RbCaRhF6 (F-43m)

RbCaRhF6 was derived from RbBaRhF6 (F-43m; itself a constructed crystal) by replacing Ba by Ca.

Method
The geometry is from HSE06 (VASP, 520 eV cutoff) under symmetry constraints. Single-point runs followed with G0W0@r2SCAN (VASP). Values from r2SCAN (VASP) follow a separate relaxation.

Computing times, on virtual CPUs of a shared Intel Xeon server
Method | k-points | One run
HSE06 (VASP) | 3×3×3 | not given
r2SCAN (VASP) | 5×5×5 | not given
MS2 (GPAW) | 5×5×5 | 2.7 min on 2 CPUs
MN15-L (VASP) | 5×5×5 | not given
RS-DDH (VASP) | 3×3×3 | not given
G0W0@r2SCAN (VASP) | 4×4×4 | not given
RPA@r2SCAN (VASP) | n/a | not given
PBEsol+DMFT (w2dynamics) | 10×10×10 | not given
One run is the wall time to compute the 9-atom cell from scratch, at fixed geometry with those k-points, plus any analysis of its bands, orbitals and charges, which differs between methods. One run of RS-DDH (VASP) leaves out the run for its permittivity. Semilocal runs correct the energies, forces and stresses of HSE06 (VASP) for a coarse k-mesh, and a single run's time leaves them out. The RPA's time for a cell covers about twenty starts of its program, on the primitive cell and several k-meshes, which count as one run. DMFT's k-points and times are for primitive cells, which can have fewer atoms, and one run covers its bands and all the iterations of its loop.

A machine-learned potential finds that this structure, once disturbed, distorts and gains at least 131 meV per atom. The G0W0@r2SCAN gap is rough, as its basis and k-mesh aren't fully converged. The HSE06 k-mesh is coarse, which can put its gap about 0.05 eV off.

Properties
Band gap (eV): HSE06 gives 4.70, G0W0@r2SCAN gives 6.13, r2SCAN gives 2.70
Formation energy (eV/atom): HSE06 gives −2.672, r2SCAN gives −2.765
Volume per atom (Å³): HSE06 gives 14.49, r2SCAN gives 14.01
Harmonic-mean electron mass (m_e): r2SCAN gives 1.834

In HSE06 the gap is direct. Local-orbital LDA in the program SIESTA disagrees on the volume per atom, giving 12.85 Å³. Dynamical mean-field theory (PBEsol+DMFT in w2dynamics; U = 4.5 eV and J = 0.67 eV on Rh d; a static U of 12 eV on F p) describes the paramagnet at 600 K. Such results depend on U and J. The paramagnet is an insulator, but the Monte Carlo doesn't settle the size of its gap. It has no large unscreened d moment.

Stability
At 0 K, PBEsol in the program Quantum ESPRESSO finds it unstable, with imaginary vibration at the zone centre (down to 165i cm⁻¹). The RPA's numerical error is about 5 meV per atom in a crystal with a clear gap and 15 in one without, or at times three times that, so it doesn't resolve smaller differences. In RPA@r2SCAN (VASP), at the HSE06 geometry, this crystal's formation energy from the elements is −2.643 eV/atom.

Structure
data_RbCaRhF6
_symmetry_space_group_name_H-M 'F-43m'
_symmetry_Int_Tables_number 216
_cell_length_a 8.05
_cell_length_b 8.05
_cell_length_c 8.05
_cell_angle_alpha 90
_cell_angle_beta 90
_cell_angle_gamma 90
loop_
_atom_site_label
_atom_site_fract_x
_atom_site_fract_y
_atom_site_fract_z
F1 0.0069 0.25 0.25
Rb1 0 0 0
Rh1 0.25 0.25 0.25
Ca1 0 0 0.5

Rh has 6 F at 1.96 Å.